Relaxed structures: Zr5SnSb2

One point defect at a time was put into Zr5SnSb2: Zr vacancy (site 1 of 3); H interstitial. The perfect cell has 32 atoms. Its lattice was held, and the atoms relaxed.

A neutral Zr vacancy (site 1 of 3) in Zr5SnSb2 (C2/c), 32-atom cell, relaxed in r2SCAN:
{"group": "C2", "cell": {"a": 12.571, "b": 11.215, "c": 11.349, "beta": 116.86}, "sites": [["Sb", "4c", 0.1583, 0.658, 0.4647], ["Sb", "4c", 0.1597, 0.3402, 0.6942], ["Sb", "4c", 0.1601, 0.34, 0.2084], ["Sb", "4c", 0.1613, 0.6617, 0.9526], ["Sn", "2a", 0, 0.9984, 0], ["Sn", "2b", 0, 0.0009, 0.5], ["Sn", "4c", 0.0011, 0.0002, 0.7507], ["Zr", "2a", 0, 0.5008, 0], ["Zr", "4c", 0.0014, 0.4999, 0.7385], ["Zr", "4c", 0.0786, 0.2215, 0.9153], ["Zr", "4c", 0.0789, 0.7781, 0.1648], ["Zr", "4c", 0.0801, 0.7812, 0.6661], ["Zr", "4c", 0.0805, 0.219, 0.4136], ["Zr", "4c", 0.2187, 0.9196, 0.4855], ["Zr", "4c", 0.2189, 0.0797, 0.2332], ["Zr", "4c", 0.2218, 0.0792, 0.7358], ["Zr", "4c", 0.2222, 0.9215, 0.9861]]}

A neutral Zr vacancy (site 1 of 3) in Zr5SnSb2 (C2/c), 32-atom cell, relaxed in PBEsol:
{"group": "C2", "cell": {"a": 12.445, "b": 11.114, "c": 11.188, "beta": 116.74}, "sites": [["Sb", "4c", 0.1584, 0.6577, 0.465], ["Sb", "4c", 0.1596, 0.3401, 0.6943], ["Sb", "4c", 0.1607, 0.3397, 0.2083], ["Sb", "4c", 0.1616, 0.6623, 0.953], ["Sn", "2a", 0, 0.9984, 0], ["Sn", "2b", 0, 0.0009, 0.5], ["Sn", "4c", 0.0011, 0.0002, 0.7508], ["Zr", "2a", 0, 0.501, 0], ["Zr", "4c", 0.0013, 0.4999, 0.7394], ["Zr", "4c", 0.0784, 0.2219, 0.9147], ["Zr", "4c", 0.0792, 0.7779, 0.1654], ["Zr", "4c", 0.0799, 0.7811, 0.6662], ["Zr", "4c", 0.0808, 0.219, 0.4136], ["Zr", "4c", 0.2186, 0.9191, 0.4857], ["Zr", "4c", 0.219, 0.0798, 0.233], ["Zr", "4c", 0.2221, 0.0793, 0.7355], ["Zr", "4c", 0.2226, 0.9218, 0.9866]]}

A neutral H interstitial in Zr5SnSb2 (C2/c), 32-atom cell, relaxed in r2SCAN:
33
Lattice="5.6081 -5.6074 2.8386 5.6081 5.6074 2.8386 0.0025 0 11.3495" pbc="T T T"
Sn 0.056 0.023 1.462
Zr 2.534 -0.87 2.844
Zr 4.801 -3.117 2.87
Sb 3.827 1.818 2.88
Sn 0.042 -0.017 4.29
Zr 5.664 -0.01 4.3
Zr 6.527 -3.117 5.731
Sb 3.81 -1.832 5.708
Zr 2.524 0.865 5.663
Sb 7.501 1.818 5.721
Zr 4.805 3.114 5.673
Zr 8.794 -0.87 5.756
Sn 0.057 -0.002 7.137
Zr 5.669 -0.015 7.136
Sb 3.715 1.768 8.37
Zr 4.847 -3.118 8.544
Zr 2.52 -0.923 8.524
Zr 6.479 3.112 8.542
Sb 7.509 -1.812 8.577
Zr 8.786 0.877 8.585
Sn 0.072 -0.017 9.983
Zr 5.665 0.054 9.975
H 5.665 2.073 9.975
Zr 6.484 -3.118 11.406
Sb 3.822 -1.812 11.373
Zr 8.811 -0.923 11.426
Zr 2.545 0.877 11.366
Zr 4.852 3.112 11.408
Sb 7.616 1.768 11.581
Zr 5.662 -0.015 12.815
Sb 7.521 -1.832 14.242
Zr 8.806 0.865 14.288
Zr 6.525 3.114 14.277

A neutral H interstitial in Zr5SnSb2 (C2/c), 32-atom cell, relaxed in PBEsol:
33
Lattice="5.5575 -5.5571 2.7984 5.5575 5.5571 2.7984 0.0028 0 11.188" pbc="T T T"
Sn 0.055 0.021 1.441
Zr 4.758 -3.086 2.831
Zr 2.512 -0.863 2.809
Sb 3.786 1.807 2.836
Sn 0.041 -0.011 4.23
Zr 5.613 -0.004 4.239
Zr 6.469 -3.086 5.647
Sb 3.776 -1.819 5.625
Zr 2.505 0.857 5.585
Sb 7.44 1.807 5.643
Zr 4.764 3.084 5.601
Zr 8.714 -0.863 5.67
Sn 0.057 -0.004 7.035
Zr 5.619 -0.016 7.033
Sb 3.689 1.76 8.271
Zr 4.799 -3.088 8.425
Zr 2.503 -0.91 8.404
Zr 6.431 3.087 8.414
Sb 7.448 -1.805 8.453
Zr 8.703 0.869 8.466
Sn 0.073 -0.011 9.84
Zr 5.614 0.039 9.833
H 5.614 2.036 9.833
Zr 6.43 -3.088 11.241
Sb 3.781 -1.805 11.214
Zr 2.526 0.869 11.201
Zr 8.726 -0.91 11.263
Zr 4.798 3.087 11.253
Sb 7.539 1.76 11.396
Zr 5.61 -0.016 12.634
Sb 7.453 -1.819 14.042
Zr 8.724 0.857 14.082
Zr 6.465 3.084 14.065
